Relaxed structures from a DFT study of an adlayer of SiCl on Si-terminated IrSi(011) (axes b < a < c)

They can include metastable forms and reference structures, such as a clean host or a free molecule. Learned potentials proposed many of the starting structures, and made any amorphous part.

A slab (Cl16Ir48Si64), relaxed in rev-vdW-DF2 with the first 48 atoms held:
128
Lattice="13.176 0 0 -5.5698 11.9409 0 0 0 25" pbc="T T F"
Si 6.923 2.416 6
Si -0.296 2.818 6
Si 2.237 5.401 6
Si 8.194 5.803 6
Si -2.449 8.386 6
Si 3.507 8.788 6
Si 6.04 11.371 6
Si -1.179 11.774 6
Ir 0.398 0.6 6.788
Ir 4.62 2.107 6.788
Ir 8.888 3.585 6.788
Ir -0.066 5.092 6.788
Ir 4.201 6.571 6.788
Ir 8.423 8.078 6.788
Ir -0.485 9.556 6.788
Ir 3.737 11.063 6.788
Ir 6.696 0.194 7.05
Ir 10.963 1.672 7.05
Ir 2.009 3.179 7.05
Ir 6.277 4.657 7.05
Ir -2.677 6.164 7.05
Ir 1.59 7.643 7.05
Ir 5.812 9.15 7.05
Ir -3.096 10.628 7.05
Si 2.703 0.961 7.837
Si 8.66 1.364 7.837
Si 11.193 3.947 7.837
Si 3.973 4.349 7.837
Si 6.506 6.932 7.837
Si -0.713 7.334 7.837
Si 1.82 9.917 7.837
Si 7.777 10.319 7.837
Si 12.434 0.724 8.916
Si 5.215 1.126 8.916
Si 7.747 3.709 8.916
Si 0.528 4.111 8.916
Si 3.061 6.694 8.916
Si 9.018 7.096 8.916
Si -1.625 9.68 8.916
Si 4.331 10.082 8.916
Ir 10.131 0.415 9.704
Ir 1.222 1.894 9.704
Ir 5.444 3.401 9.704
Ir 9.712 4.879 9.704
Ir 0.758 6.386 9.704
Ir 5.025 7.864 9.704
Ir -3.929 9.371 9.704
Ir 0.339 10.849 9.704
Ir 7.541 1.512 9.934
Ir 2.835 4.457 9.927
Ir -1.842 7.453 9.928
Ir 6.646 10.473 9.898
Ir -1.371 2.999 10.031
Ir 7.11 5.972 10.034
Ir 2.431 8.964 10.011
Ir -2.269 11.937 9.95
Si 3.518 2.269 10.731
Si 7.306 8.28 10.67
Si 0.111 8.617 10.724
Si 2.652 11.252 10.695
Si -4.59 11.632 10.722
Si 9.496 2.644 10.839
Si -1.157 5.272 10.752
Si 4.78 5.629 10.805
Si -3.277 8.343 11.741
Si 6.136 2.509 11.801
Si 1.452 5.395 11.791
Si -0.802 10.991 11.806
Si 5.192 11.412 11.792
Si 0.158 2.026 11.872
Si 8.633 4.987 11.861
Si 3.933 8.004 11.876
Ir 6.764 0.262 12.515
Ir 5.931 9.213 12.451
Ir -3.103 10.658 12.512
Ir -2.547 6.201 12.622
Ir 1.603 7.682 12.64
Ir 11.002 1.681 12.72
Ir 2.176 3.243 12.683
Ir 7.931 7.155 12.747
Ir 4.15 1.248 12.82
Ir 6.33 4.72 12.768
Ir 3.219 10.197 12.845
Ir -0.528 4.171 12.893
Ir 7.517 11.755 12.95
Ir -0.975 8.781 12.955
Ir 8.488 2.894 13.104
Ir 3.745 5.842 13.066
Si 8.156 9.462 13.512
Si 1.892 0.912 13.64
Si -0.281 6.462 13.606
Si 0.974 9.959 13.55
Si 9.049 0.551 13.652
Si 4.46 3.499 13.671
Si 5.722 7.064 13.718
Si 10.451 4.037 13.845
Si -2.65 9.522 14.546
Si 11.408 0.374 14.678
Si 5.86 0.631 14.688
Si 2.121 6.834 14.693
Si 9.289 7.41 14.663
Si 0.737 3.564 14.788
Si 6.886 3.742 14.77
Si 4.276 10.222 14.992
Si 2.775 4.634 15.093
Si 7.849 1.58 15.417
Si -1.546 7.213 15.413
Si 6.939 10.172 15.406
Si 4.282 2.082 15.697
Si 5.474 8.323 15.655
Cl 0.499 10.569 15.715
Si 1.893 1.817 15.83
Si -2.177 4.962 16.07
Cl -2.68 10.629 16.298
Cl 11.509 1.516 16.412
Cl 6.763 4.828 16.499
Cl 2.125 7.863 16.462
Cl 8.501 7.46 16.601
Cl -0.238 4.463 16.935
Cl 3.572 10.805 16.9
Cl 3.338 4.823 17.11
Cl -1.053 7.949 17.316
Cl 8.34 1.987 17.38
Cl 7.38 10.65 17.381
Cl 5.293 7.776 17.649
Cl 4.953 1.992 17.685
Cl 1.495 1.464 17.822
Cl 9.957 4.819 17.843

A slab (Cl16Ir48Si64), relaxed in rev-vdW-DF2 with the first 48 atoms held:
128
Lattice="13.176 0 0 -5.5698 11.9409 0 0 0 25" pbc="T T F"
Si 6.923 2.416 6
Si -0.296 2.818 6
Si 2.237 5.401 6
Si 8.194 5.803 6
Si -2.449 8.386 6
Si 3.507 8.788 6
Si 6.04 11.371 6
Si -1.179 11.774 6
Ir 0.398 0.6 6.788
Ir 4.62 2.107 6.788
Ir 8.888 3.585 6.788
Ir -0.066 5.092 6.788
Ir 4.201 6.571 6.788
Ir 8.423 8.078 6.788
Ir -0.485 9.556 6.788
Ir 3.737 11.063 6.788
Ir 6.696 0.194 7.05
Ir 10.963 1.672 7.05
Ir 2.009 3.179 7.05
Ir 6.277 4.657 7.05
Ir -2.677 6.164 7.05
Ir 1.59 7.643 7.05
Ir 5.812 9.15 7.05
Ir -3.096 10.628 7.05
Si 2.703 0.961 7.837
Si 8.66 1.364 7.837
Si 11.193 3.947 7.837
Si 3.973 4.349 7.837
Si 6.506 6.932 7.837
Si -0.713 7.334 7.837
Si 1.82 9.917 7.837
Si 7.777 10.319 7.837
Si 12.434 0.724 8.916
Si 5.215 1.126 8.916
Si 7.747 3.709 8.916
Si 0.528 4.111 8.916
Si 3.061 6.694 8.916
Si 9.018 7.096 8.916
Si -1.625 9.68 8.916
Si 4.331 10.082 8.916
Ir 10.131 0.415 9.704
Ir 1.222 1.894 9.704
Ir 5.444 3.401 9.704
Ir 9.712 4.879 9.704
Ir 0.758 6.386 9.704
Ir 5.025 7.864 9.704
Ir -3.929 9.371 9.704
Ir 0.339 10.849 9.704
Ir 7.531 1.499 9.969
Ir -1.379 2.974 9.987
Ir 2.845 4.484 9.969
Ir 7.111 5.959 9.987
Ir -1.842 7.469 9.969
Ir 2.424 8.945 9.987
Ir 6.648 10.455 9.969
Ir -2.262 11.93 9.986
Si 3.508 2.272 10.7
Si 9.513 2.649 10.697
Si -1.178 5.257 10.701
Si 4.827 5.634 10.697
Si 7.312 8.242 10.7
Si 0.14 8.619 10.697
Si 2.625 11.228 10.7
Si -4.546 11.605 10.697
Si 0.029 1.931 11.844
Si 6.008 2.334 11.763
Si 8.518 4.917 11.844
Si 1.321 5.319 11.763
Si 3.832 7.902 11.844
Si -3.365 8.304 11.763
Si -0.855 10.887 11.844
Si 5.124 11.29 11.763
Ir 6.695 0.048 12.581
Ir 10.904 1.655 12.637
Ir 2.008 3.033 12.58
Ir 6.217 4.64 12.636
Ir -2.678 6.019 12.581
Ir 1.531 7.626 12.637
Ir 5.811 9.004 12.581
Ir -3.156 10.61 12.636
Ir 4.112 1.159 12.751
Ir 8.253 2.668 12.791
Ir -0.574 4.144 12.751
Ir 3.566 5.653 12.792
Ir 7.915 7.13 12.751
Ir -1.12 8.638 12.791
Ir 3.229 10.115 12.751
Ir 7.369 11.623 12.791
Si 8.943 0.472 13.709
Si 1.806 0.802 13.67
Si 4.256 3.457 13.709
Si 10.295 3.787 13.671
Si -0.431 6.442 13.708
Si 5.609 6.773 13.67
Si 8.059 9.427 13.708
Si 0.922 9.758 13.671
Si 11.461 0.401 14.541
Si 5.944 1.214 14.534
Si 6.773 3.386 14.541
Si 1.257 4.199 14.534
Si 2.087 6.372 14.541
Si 9.747 7.184 14.535
Si -2.599 9.357 14.541
Si 5.061 10.17 14.534
Si 7.794 0.461 15.8
Si 3.107 3.446 15.8
Si -1.58 6.432 15.8
Si 6.91 9.417 15.8
Si 2.504 1.225 15.915
Si 10.996 4.21 15.916
Si 6.308 7.196 15.915
Si 1.623 10.181 15.916
Cl 4.587 0.54 16.355
Cl -0.099 3.527 16.358
Cl 8.391 6.512 16.355
Cl 3.704 9.497 16.358
Cl 11.541 0.875 16.549
Cl 6.855 3.859 16.549
Cl 2.168 6.845 16.549
Cl -2.518 9.831 16.548
Cl 1.635 0.778 17.729
Cl 10.124 3.765 17.73
Cl 5.439 6.75 17.73
Cl 0.75 9.736 17.729
Cl 8.258 0.944 17.765
Cl 3.572 3.927 17.765
Cl -1.115 6.914 17.765
Cl 7.375 9.899 17.765

A slab (Cl17Ir48Si65), relaxed in rev-vdW-DF2 with the first 48 atoms held:
130
Lattice="13.176 0 0 -5.5698 11.9409 0 0 0 25" pbc="T T F"
Si 6.923 2.416 6
Si -0.296 2.818 6
Si 2.237 5.401 6
Si 8.194 5.803 6
Si -2.449 8.386 6
Si 3.507 8.788 6
Si 6.04 11.371 6
Si -1.179 11.774 6
Ir 0.398 0.6 6.788
Ir 4.62 2.107 6.788
Ir 8.888 3.585 6.788
Ir -0.066 5.092 6.788
Ir 4.201 6.571 6.788
Ir 8.423 8.078 6.788
Ir -0.485 9.556 6.788
Ir 3.737 11.063 6.788
Ir 6.696 0.194 7.05
Ir 10.963 1.672 7.05
Ir 2.009 3.179 7.05
Ir 6.277 4.657 7.05
Ir -2.677 6.164 7.05
Ir 1.59 7.643 7.05
Ir 5.812 9.15 7.05
Ir -3.096 10.628 7.05
Si 2.703 0.961 7.837
Si 8.66 1.364 7.837
Si 11.193 3.947 7.837
Si 3.973 4.349 7.837
Si 6.506 6.932 7.837
Si -0.713 7.334 7.837
Si 1.82 9.917 7.837
Si 7.777 10.319 7.837
Si 12.434 0.724 8.916
Si 5.215 1.126 8.916
Si 7.747 3.709 8.916
Si 0.528 4.111 8.916
Si 3.061 6.694 8.916
Si 9.018 7.096 8.916
Si -1.625 9.68 8.916
Si 4.331 10.082 8.916
Ir 10.131 0.415 9.704
Ir 1.222 1.894 9.704
Ir 5.444 3.401 9.704
Ir 9.712 4.879 9.704
Ir 0.758 6.386 9.704
Ir 5.025 7.864 9.704
Ir -3.929 9.371 9.704
Ir 0.339 10.849 9.704
Ir 7.527 1.51 9.918
Ir 6.642 10.44 9.925
Ir -1.39 2.979 10.004
Ir 2.84 4.49 10.006
Ir 7.128 5.968 10.016
Ir -1.849 7.49 10.02
Ir 2.431 8.947 9.998
Ir -2.278 11.924 9.983
Si 2.63 11.253 10.639
Si 3.498 2.284 10.696
Si -1.195 5.271 10.695
Si 4.842 5.622 10.695
Si 7.336 8.257 10.676
Si 0.158 8.615 10.71
Si -4.531 11.556 10.739
Si 9.473 2.638 10.805
Si 5.223 11.356 11.729
Si 0.083 1.961 11.822
Si 6.008 2.382 11.82
Si 1.304 5.389 11.817
Si 3.851 7.875 11.828
Si -0.904 10.938 11.787
Si 8.554 4.907 11.851
Si -3.348 8.486 11.896
Ir 6.757 0.148 12.434
Ir 5.806 9.07 12.562
Ir 3.276 10.139 12.65
Ir 10.974 1.674 12.674
Ir 6.256 4.614 12.681
Ir -2.708 6.123 12.711
Ir 1.575 7.686 12.71
Ir 4.049 1.118 12.763
Ir 1.994 3.137 12.768
Ir -0.584 4.203 12.759
Ir 3.557 5.618 12.79
Ir 7.839 7.133 12.808
Ir -1.095 8.749 12.758
Ir 7.471 11.604 12.811
Ir 8.366 2.711 13.116
Si 9.034 0.403 13.462
Si 1.762 0.902 13.615
Si -0.507 6.571 13.595
Si 5.564 6.86 13.609
Si 1.116 9.901 13.631
Ir -3.121 10.529 13.567
Si 4.25 3.448 13.694
Si 8.011 9.347 13.712
Si 10.431 3.84 13.774
Si 2.09 6.265 14.534
Si 5.193 10.249 14.519
Si 9.187 6.545 14.608
Si 5.197 0.431 14.718
Si 11.5 0.582 14.722
Si 6.986 3.78 14.748
Si 0.771 3.319 14.831
Si -1.149 10.077 14.759
Si 7.43 1.208 15.142
Si 0.006 5.814 15.738
Si -3.95 10.965 15.721
Si 0.354 1.047 15.83
Si -1.47 4.018 15.818
Si 5.156 6.275 15.809
Si 1.852 10.81 15.795
Si 4.996 3.93 15.924
Cl 8.428 4.933 16.033
Si 7.029 10.095 16.01
Cl -3.533 7.635 16.3
Cl 3.815 9.935 16.35
Cl -0.751 8.907 16.413
Cl 4.205 1.07 16.505
Cl 10.41 1.16 16.459
Cl 2.121 3.62 16.505
Cl 3.172 6.932 16.488
Cl 7.59 1.994 17.146
Cl 6.234 7.011 17.416
Cl -3.171 10.598 17.616
Cl 0.355 6.376 17.723
Cl 11.162 3.953 17.834
Cl 1.271 10.811 17.798
Cl 0.302 1.381 17.884
Cl 4.918 3.795 18.009
Cl 6.679 10.122 18.053

A slab (Cl17Ir48Si65), relaxed in rev-vdW-DF2 with the first 48 atoms held:
130
Lattice="13.176 0 0 -5.5698 11.9409 0 0 0 25" pbc="T T F"
Si 6.923 2.416 6
Si -0.296 2.818 6
Si 2.237 5.401 6
Si 8.194 5.803 6
Si -2.449 8.386 6
Si 3.507 8.788 6
Si 6.04 11.371 6
Si -1.179 11.774 6
Ir 0.398 0.6 6.788
Ir 4.62 2.107 6.788
Ir 8.888 3.585 6.788
Ir -0.066 5.092 6.788
Ir 4.201 6.571 6.788
Ir 8.423 8.078 6.788
Ir -0.485 9.556 6.788
Ir 3.737 11.063 6.788
Ir 6.696 0.194 7.05
Ir 10.963 1.672 7.05
Ir 2.009 3.179 7.05
Ir 6.277 4.657 7.05
Ir -2.677 6.164 7.05
Ir 1.59 7.643 7.05
Ir 5.812 9.15 7.05
Ir -3.096 10.628 7.05
Si 2.703 0.961 7.837
Si 8.66 1.364 7.837
Si 11.193 3.947 7.837
Si 3.973 4.349 7.837
Si 6.506 6.932 7.837
Si -0.713 7.334 7.837
Si 1.82 9.917 7.837
Si 7.777 10.319 7.837
Si 12.434 0.724 8.916
Si 5.215 1.126 8.916
Si 7.747 3.709 8.916
Si 0.528 4.111 8.916
Si 3.061 6.694 8.916
Si 9.018 7.096 8.916
Si -1.625 9.68 8.916
Si 4.331 10.082 8.916
Ir 10.131 0.415 9.704
Ir 1.222 1.894 9.704
Ir 5.444 3.401 9.704
Ir 9.712 4.879 9.704
Ir 0.758 6.386 9.704
Ir 5.025 7.864 9.704
Ir -3.929 9.371 9.704
Ir 0.339 10.849 9.704
Ir 7.526 1.498 9.904
Ir 2.826 4.495 9.93
Ir -1.836 7.471 9.938
Ir 11.765 2.97 10.024
Ir 7.125 5.965 9.976
Ir 2.403 8.906 10.001
Ir 6.649 10.453 9.966
Ir -2.275 11.904 9.985
Si 3.521 2.28 10.623
Si 2.629 11.231 10.627
Si -1.179 5.276 10.712
Si 4.823 5.636 10.652
Si 7.315 8.244 10.687
Si -4.519 11.559 10.734
Si 9.442 2.64 10.826
Si 0.127 8.59 10.798
Si -0.021 1.947 11.796
Si 6.034 2.362 11.795
Si -3.235 8.46 11.755
Si -0.927 10.88 11.793
Si 5.176 11.368 11.781
Si 8.597 4.938 11.891
Si 1.293 5.461 11.872
Si 3.865 7.933 11.875
Ir 6.713 0.13 12.39
Ir 2.028 3.138 12.472
Ir 6.254 4.655 12.544
Ir -2.625 6.15 12.632
Ir 5.839 9.151 12.635
Ir 3.214 10.143 12.614
Ir 4.048 1.104 12.7
Ir 3.593 5.671 12.659
Ir 7.967 7.21 12.721
Ir 10.92 1.633 12.791
Ir -0.627 4.154 12.824
Ir 7.507 11.652 12.813
Ir -1.131 8.78 12.939
Ir 1.558 7.648 13.004
Ir 8.279 2.714 13.131
Si 8.964 0.392 13.452
Si 1.803 0.916 13.491
Si 5.644 6.877 13.531
Si 4.198 3.475 13.554
Si 8.091 9.376 13.581
Si 1.093 9.966 13.717
Si 10.327 3.89 13.764
Si -0.447 6.452 13.827
Ir -3.162 10.582 14.002
Si -3.04 7.85 14.385
Si 0.799 3.327 14.504
Si 5.211 0.566 14.691
Si 6.894 3.947 14.674
Si 5.879 10.197 14.76
Si 11.552 0.653 14.866
Si 2.52 7.086 15.002
Si -1.083 10.261 14.95
Si 7.388 1.349 15.128
Si 4.696 6.486 15.595
Si 2.093 10.917 15.728
Si 4.825 4.144 15.772
Si 0.342 1.444 15.894
Si -1.667 6.61 15.938
Cl 1.631 4.654 15.955
Si 10.232 4.655 15.979
Cl 8.123 5.377 15.961
Cl 3.949 9.765 16.111
Si -4.029 11.369 16.09
Cl 4.127 1.302 16.384
Cl 10.279 1.03 16.516
Si 7.374 9.951 16.635
Cl 1.633 7.659 16.802
Cl -1.01 9.48 16.837
Cl 7.465 2.216 17.075
Cl 8.409 8.232 17.22
Cl 5.254 7.214 17.471
Cl 0.194 2.261 17.798
Cl 4.558 3.952 17.826
Cl 1.646 11.009 17.759
Cl 10.265 3.87 17.875
Cl -1.227 6.67 17.978
Cl -3.268 11.364 18.047
Cl 6.37 10.536 18.343

A slab (Cl17Ir48Si65), relaxed in rev-vdW-DF2 with the first 48 atoms held:
130
Lattice="13.176 0 0 -5.5698 11.9409 0 0 0 25" pbc="T T F"
Si 6.923 2.416 6
Si -0.296 2.818 6
Si 2.237 5.401 6
Si 8.194 5.803 6
Si -2.449 8.386 6
Si 3.507 8.788 6
Si 6.04 11.371 6
Si -1.179 11.774 6
Ir 0.398 0.6 6.788
Ir 4.62 2.107 6.788
Ir 8.888 3.585 6.788
Ir -0.066 5.092 6.788
Ir 4.201 6.571 6.788
Ir 8.423 8.078 6.788
Ir -0.485 9.556 6.788
Ir 3.737 11.063 6.788
Ir 6.696 0.194 7.05
Ir 10.963 1.672 7.05
Ir 2.009 3.179 7.05
Ir 6.277 4.657 7.05
Ir -2.677 6.164 7.05
Ir 1.59 7.643 7.05
Ir 5.812 9.15 7.05
Ir -3.096 10.628 7.05
Si 2.703 0.961 7.837
Si 8.66 1.364 7.837
Si 11.193 3.947 7.837
Si 3.973 4.349 7.837
Si 6.506 6.932 7.837
Si -0.713 7.334 7.837
Si 1.82 9.917 7.837
Si 7.777 10.319 7.837
Si 12.434 0.724 8.916
Si 5.215 1.126 8.916
Si 7.747 3.709 8.916
Si 0.528 4.111 8.916
Si 3.061 6.694 8.916
Si 9.018 7.096 8.916
Si -1.625 9.68 8.916
Si 4.331 10.082 8.916
Ir 10.131 0.415 9.704
Ir 1.222 1.894 9.704
Ir 5.444 3.401 9.704
Ir 9.712 4.879 9.704
Ir 0.758 6.386 9.704
Ir 5.025 7.864 9.704
Ir -3.929 9.371 9.704
Ir 0.339 10.849 9.704
Ir 7.527 1.509 9.913
Ir 6.637 10.443 9.891
Ir 11.767 2.974 10.008
Ir 2.834 4.504 9.966
Ir 7.138 5.964 9.987
Ir -1.841 7.483 10.044
Ir 2.424 8.948 10.049
Ir -2.289 11.912 9.99
Si 7.356 8.256 10.619
Si 3.499 2.29 10.655
Si -1.19 5.261 10.746
Si 4.847 5.622 10.662
Si 2.637 11.256 10.652
Si 9.463 2.641 10.823
Si 0.154 8.606 10.752
Si -4.558 11.554 10.767
Si 5.21 11.377 11.721
Si 0.005 1.984 11.81
Si 6.011 2.368 11.807
Si 3.814 7.871 11.815
Si -0.906 10.917 11.789
Si 8.62 4.926 11.869
Si 1.29 5.472 11.868
Si -3.329 8.487 11.905
Ir 6.758 0.146 12.415
Ir 5.822 9.031 12.386
Ir 1.984 3.142 12.594
Ir 6.259 4.615 12.593
Ir 4.038 1.11 12.717
Ir 3.551 5.62 12.703
Ir 7.858 7.112 12.734
Ir 3.314 10.166 12.707
Ir 10.939 1.696 12.751
Ir -2.656 6.173 12.837
Ir -1.094 8.759 12.811
Ir -0.582 4.283 12.903
Ir 1.604 7.728 12.91
Ir 7.398 11.624 12.857
Ir 8.333 2.735 13.149
Si 8.991 0.442 13.473
Si 1.747 0.937 13.55
Si 4.21 3.451 13.606
Si 5.624 6.84 13.552
Ir -3.195 10.564 13.551
Si 7.954 9.319 13.683
Si 1.1 9.974 13.695
Si 10.364 3.885 13.828
Si -0.418 6.595 13.796
Si 5.291 10.149 14.387
Si 9.133 6.653 14.629
Si 5.138 0.511 14.724
Si 0.765 3.296 14.673
Si 6.928 3.865 14.711
Si 2.778 6.859 14.677
Si -1.218 10.182 14.739
Si 11.575 0.606 14.792
Si 7.381 1.238 15.139
Si 4.796 6.437 15.699
Si -4.064 11.093 15.727
Si 0.395 1.232 15.841
Si 4.896 4.072 15.816
Si -1.566 4.151 15.808
Si 7.053 9.95 15.927
Si 1.88 10.812 15.856
Cl 8.242 5.149 16.045
Cl 2.003 4.037 16.217
Si -0.568 6.294 16.218
Cl 9.386 7.87 16.298
Cl 4.043 1.193 16.422
Cl 3.521 9.569 16.434
Cl 10.36 0.62 16.541
Cl -0.91 9.098 16.479
Cl 1.445 6.919 16.827
Cl 7.664 2.132 17.065
Cl 5.29 7.09 17.596
Cl -3.262 10.776 17.637
Cl 10.953 3.48 17.657
Cl 1.14 11.044 17.791
Cl 0.49 1.644 17.874
Cl 4.828 3.813 17.882
Cl 6.679 9.878 17.956
Cl -1.336 6.597 18.151
